Relaxed surfaces of Ni5Ge (Cmme)

Miller indices refer to the conventional cell with roughly a = 5.1 Å, b = 6.9 Å, c = 7.6 Å. A slab's termination, or an adsorbate's site, needn't be the most stable one. Unless it was free, the lattice is the bulk crystal's, which may come from another functional.

A (110) slab (12 Ge and 60 Ni atoms), relaxed in r2SCAN:
72
Lattice="4.2544 0 0 0 15.1653 0 0 0 24.0943" pbc="T T F"
Ge 2.872 1.246 6.921
Ge 2.872 8.829 6.921
Ni 0.756 2.554 7.028
Ni 2.896 3.806 7.018
Ni 0.764 5.038 7.032
Ni 2.87 6.263 7.013
Ni 0.735 7.578 7.023
Ni 0.756 10.136 7.028
Ni 2.896 11.388 7.018
Ni 0.764 12.621 7.032
Ni 2.87 13.845 7.013
Ni 0.735 15.161 7.023
Ni 2.221 0.019 9.014
Ni 0.089 1.306 9.024
Ni 2.22 2.537 9.01
Ni 0.093 3.784 9.007
Ni 2.223 5.039 9.005
Ge 0.083 6.351 9.023
Ni 2.221 7.602 9.014
Ni 0.089 8.889 9.024
Ni 2.22 10.12 9.01
Ni 0.093 11.367 9.007
Ni 2.223 12.622 9.005
Ge 0.083 13.934 9.023
Ni 3.67 0.007 11.045
Ge 1.55 1.263 11.04
Ni 3.675 2.554 11.034
Ni 1.548 3.796 11.034
Ni 3.683 5.026 11.025
Ni 1.548 6.267 11.023
Ni 3.67 7.59 11.045
Ge 1.55 8.845 11.04
Ni 3.675 10.136 11.034
Ni 1.548 11.378 11.034
Ni 3.683 12.608 11.025
Ni 1.548 13.85 11.023
Ni 0.891 7.575 13.049
Ni 0.891 15.158 13.049
Ni 3.013 1.315 13.072
Ni 0.878 2.557 13.07
Ni 3.013 3.787 13.06
Ni 0.885 5.029 13.061
Ge 3.011 6.32 13.054
Ni 3.013 8.898 13.072
Ni 0.878 10.14 13.07
Ni 3.013 11.37 13.06
Ni 0.885 12.612 13.061
Ge 3.011 13.903 13.054
Ge 0.223 1.232 15.072
Ni 2.338 2.543 15.089
Ni 0.214 3.798 15.088
Ni 2.341 5.045 15.085
Ni 0.218 6.277 15.071
Ni 2.34 7.564 15.08
Ge 0.223 8.814 15.072
Ni 2.338 10.126 15.089
Ni 0.214 11.381 15.088
Ni 2.341 12.628 15.085
Ni 0.218 13.859 15.071
Ni 2.34 15.146 15.08
Ni 3.826 0.004 17.071
Ni 1.691 1.32 17.082
Ni 3.796 2.545 17.062
Ni 1.665 3.777 17.076
Ni 3.805 5.029 17.066
Ni 3.826 7.587 17.071
Ni 1.691 8.903 17.082
Ni 3.796 10.127 17.062
Ni 1.665 11.36 17.076
Ni 3.805 12.612 17.066
Ge 1.689 6.336 17.173
Ge 1.689 13.919 17.173

A (001) slab (8 Ge and 40 Ni atoms), relaxed in r2SCAN:
48
Lattice="5.0002 0 0 0 6.8845 0 0 0 29.1453" pbc="T T F"
Ni 1.25 0 7.219
Ni 3.75 0 7.219
Ge 2.5 1.782 8.235
Ge 0 5.103 8.235
Ni 0 1.709 8.335
Ni 2.5 5.175 8.335
Ni 1.25 3.442 9.476
Ni 3.75 3.442 9.476
Ni 1.25 0 9.613
Ni 3.75 0 9.613
Ni 0 1.743 10.783
Ni 2.5 1.75 10.788
Ni 0 5.134 10.788
Ni 2.5 5.142 10.783
Ni 1.25 0 12.028
Ni 3.75 0 12.028
Ni 1.25 3.442 12.019
Ni 3.75 3.442 12.019
Ge 0 1.714 13.313
Ni 2.5 1.724 13.265
Ni 0 5.16 13.265
Ge 2.5 5.17 13.313
Ni 1.25 0 14.578
Ni 3.75 0 14.578
Ni 1.25 3.442 14.567
Ni 3.75 3.442 14.567
Ge 2.5 1.728 15.833
Ge 0 5.156 15.833
Ni 0 1.718 15.88
Ni 2.5 5.166 15.88
Ni 1.25 0 17.126
Ni 3.75 0 17.126
Ni 1.25 3.442 17.118
Ni 3.75 3.442 17.118
Ni 0 1.692 18.357
Ni 2.5 1.699 18.363
Ni 0 5.185 18.363
Ni 2.5 5.192 18.357
Ni 1.25 3.442 19.533
Ni 3.75 3.442 19.533
Ni 1.25 0 19.67
Ni 3.75 0 19.67
Ni 2.5 1.733 20.811
Ni 0 5.151 20.811
Ge 0 1.66 20.911
Ge 2.5 5.224 20.911
Ni 1.25 3.442 21.926
Ni 3.75 3.442 21.926

A (111) slab (12 Ge and 60 Ni atoms), relaxed in r2SCAN:
72
Lattice="4.2544 0 0 -1.6225 17.1889 0 0 0 24.0907" pbc="T T F"
Ge 2.848 5.199 7.135
Ge -0.09 13.793 7.135
Ni 2.266 0.854 7.177
Ni -0.672 9.448 7.177
Ni 0.138 1.887 7.649
Ni 0.726 6.245 7.63
Ni 1.454 10.482 7.649
Ni 2.042 14.839 7.63
Ni 2.243 3.068 8.11
Ni -0.695 11.663 8.11
Ni 2.86 7.37 8.169
Ni -0.079 15.964 8.169
Ni 0.1 4.089 8.661
Ni 1.416 12.683 8.661
Ni 0.771 8.429 8.753
Ni 2.087 17.023 8.753
Ni 1.557 0.956 9.375
Ni 2.163 5.254 9.433
Ni 2.873 9.55 9.375
Ni -0.775 13.848 9.433
Ni 3.682 2.065 9.927
Ni 0.744 10.659 9.927
Ge 0.053 6.392 9.968
Ge 1.369 14.986 9.968
Ge 1.549 3.193 10.557
Ni 2.194 7.5 10.583
Ge 2.865 11.788 10.557
Ni -0.744 16.094 10.583
Ni 3.012 0.014 11.144
Ni 3.704 4.318 11.125
Ni 0.074 8.609 11.144
Ni 0.765 12.912 11.125
Ni 0.882 1.107 11.726
Ni 2.198 9.702 11.726
Ni 1.552 5.457 11.82
Ni 2.868 14.051 11.82
Ni 3.009 2.21 12.27
Ni 0.071 10.804 12.27
Ni -0.575 6.559 12.364
Ni 0.741 15.154 12.364
Ni 1.549 7.652 12.947
Ni -1.39 16.247 12.947
Ni 0.857 3.349 12.966
Ni 2.173 11.943 12.966
Ni 2.367 0.167 13.507
Ge 3.012 4.473 13.534
Ni -0.572 8.762 13.507
Ge 0.073 13.068 13.534
Ge 0.254 1.275 14.122
Ge 1.57 9.869 14.122
Ni 0.879 5.602 14.164
Ni 2.195 14.196 14.164
Ni 2.398 2.413 14.658
Ni 3.004 6.711 14.716
Ni -0.541 11.007 14.658
Ni 0.066 15.305 14.716
Ni 0.851 7.832 15.338
Ni 2.167 16.427 15.338
Ni 0.207 3.578 15.429
Ni 1.523 12.172 15.429
Ni 1.701 0.297 15.921
Ni 3.017 8.891 15.921
Ni 2.318 4.598 15.98
Ni -0.621 13.193 15.98
Ni 0.169 5.779 16.441
Ni 1.485 14.374 16.441
Ni 3.834 1.422 16.461
Ni 0.896 10.016 16.461
Ni 2.295 6.813 16.914
Ni -0.643 15.407 16.914
Ge 1.713 2.468 16.956
Ge 3.029 11.062 16.956

A (021) slab (16 Ge and 80 Ni atoms), relaxed in r2SCAN:
96
Lattice="5.0002 0 0 0 16.6548 0 0 0 27.5418" pbc="T T F"
Ni 1.274 9.163 7.172
Ni 3.726 9.163 7.172
Ge 2.5 7.244 8.011
Ni 0 7.365 8.101
Ni 1.253 11.482 8.082
Ni 3.747 11.482 8.082
Ge 0 15.621 8.113
Ni 2.5 15.733 8.14
Ni 1.271 13.787 9.006
Ni 3.729 13.787 9.006
Ni 0 1.233 9.121
Ni 1.233 5.509 9.133
Ni 3.768 5.509 9.133
Ni 0 9.69 9.1
Ni 2.5 9.661 9.108
Ni 2.5 1.309 9.153
Ge 2.5 3.604 9.939
Ni 0 3.533 9.958
Ni 1.252 7.828 10.15
Ni 3.748 7.828 10.15
Ni 2.5 11.927 10.08
Ge 0 11.995 10.123
Ni 1.271 16.128 10.157
Ni 3.729 16.128 10.157
Ni 1.237 1.763 11.149
Ni 3.763 1.763 11.149
Ge 2.5 14.232 11.135
Ni 0 14.295 11.147
Ge 0 5.925 11.181
Ni 2.5 5.978 11.183
Ni 1.243 10.073 11.177
Ni 3.757 10.073 11.177
Ni 1.254 4.055 12.128
Ni 3.746 4.055 12.128
Ni 0 8.232 12.235
Ni 2.5 8.222 12.211
Ni 1.25 12.386 12.195
Ni 3.75 12.386 12.195
Ni 0 16.567 12.202
Ni 2.5 16.579 12.243
Ni 2.5 2.189 13.246
Ni 1.246 14.715 13.237
Ni 3.755 14.715 13.237
Ge 0 2.228 13.282
Ni 1.254 6.363 13.257
Ni 3.746 6.363 13.257
Ni 0 10.479 13.253
Ge 2.5 10.526 13.267
Ni 1.246 0.331 14.285
Ni 3.754 0.331 14.285
Ni 0 4.506 14.296
Ge 2.5 4.466 14.259
Ni 1.254 8.634 14.305
Ni 3.746 8.634 14.305
Ge 0 12.823 14.275
Ni 2.5 12.87 14.289
Ni 0 6.771 15.3
Ni 2.5 6.782 15.34
Ni 1.25 10.964 15.347
Ni 3.75 10.964 15.347
Ni 0 15.128 15.331
Ni 2.5 15.117 15.307
Ni 1.246 2.64 15.413
Ni 3.755 2.64 15.413
Ni 0 0.717 16.359
Ge 2.5 0.77 16.361
Ni 1.263 4.931 16.393
Ni 3.737 4.931 16.393
Ge 0 9.117 16.407
Ni 2.5 9.055 16.395
Ni 1.257 13.276 16.365
Ni 3.743 13.276 16.365
Ni 1.229 7.221 17.385
Ni 3.771 7.221 17.385
Ge 2.5 11.355 17.419
Ni 1.248 15.522 17.392
Ni 3.752 15.522 17.392
Ni 0 11.423 17.461
Ge 0 3.09 17.602
Ni 2.5 3.162 17.583
Ni 1.268 1.185 18.41
Ni 3.733 1.185 18.41
Ni 0 5.385 18.389
Ni 2.5 5.462 18.421
Ni 0 13.688 18.434
Ni 2.5 13.659 18.442
Ni 1.229 9.562 18.536
Ni 3.771 9.562 18.536
Ni 0 7.617 19.402
Ge 2.5 7.728 19.43
Ni 2.5 15.984 19.441
Ni 1.247 11.867 19.46
Ni 3.753 11.867 19.46
Ge 0 16.105 19.531
Ni 1.226 14.186 20.37
Ni 3.774 14.186 20.37
